Crystal record: TiAu6Al6 (Immm)

TiAu6Al6 was modelled from TiCu6Al6 (Immm; itself a constructed crystal) by replacing Cu by Au.

How was it computed?
The geometry is from r2SCAN (VASP, 500 eV cutoff) under symmetry constraints. Values from PBEsol (Quantum ESPRESSO), the machine-learned potential PET-OMat-S and vdW-DF3-opt2 (Quantum ESPRESSO) follow a separate relaxation.

Computing times, on virtual CPUs of a shared AMD EPYC server
Method | k-points | One run
r2SCAN (VASP) | 7×7×7 | not given
r2SCAN (GPAW) | 7×7×7 | not given
PBEsol (Quantum ESPRESSO) | 7×7×7 | 4.2 min on 16 CPUs
vdW-DF3-opt2 (Quantum ESPRESSO) | 7×7×7 | 4.8 min on 16 CPUs
PET-OMat-S | n/a | under 1 s on 1 CPU
One run is the wall time to compute the 13-atom cell from scratch, at fixed geometry with those k-points, plus any analysis of its bands, orbitals and charges, which differs between methods.

A machine-learned potential finds that this structure, once disturbed, distorts and gains at least 85 meV per atom. vdW-DF3-opt2 is a nonlocal van der Waals functional of the third generation, whose exchange and kernel were fitted together to molecular dimers. The density of states is a broadened average over interpolated bands, and can be 20% or more from the value at the Fermi level itself.

Where are the atoms?
Orthorhombic, Immm (No. 71), with a = 5.573 Å, b = 8.548 Å, c = 9.479 Å
Al 4g (0, 0.348, 0), 4i (0, 0, 0.317), 4j (1/2, 0, 0.151)
Ti 2a (0, 0, 0)
Au 4h (0, 0.228, 1/2), 8k (1/4, 1/4, 1/4)

What does the calculation predict?
Formation energy (eV/atom): r2SCAN gives −0.209, PBEsol gives −0.235, PET-OMat-S gives −0.223, vdW-DF3-opt2 gives −0.210
Volume per atom (Å³): r2SCAN gives 17.37, PBEsol gives 17.12, PET-OMat-S gives 17.80, vdW-DF3-opt2 gives 17.55
Bulk modulus (GPa): PET-OMat-S gives 109
Density of states within 0.4 eV of E_F (states/eV per atom): r2SCAN gives 0.36, PBEsol gives 0.40, vdW-DF3-opt2 gives 0.40

It has no band gap in r2SCAN, and the states at the Fermi level are mainly Ti d and Au d.

What is known of its stability?
At 0 K, PET-OMat-S finds it unstable, with imaginary vibration at the zone centre (down to 66i cm⁻¹).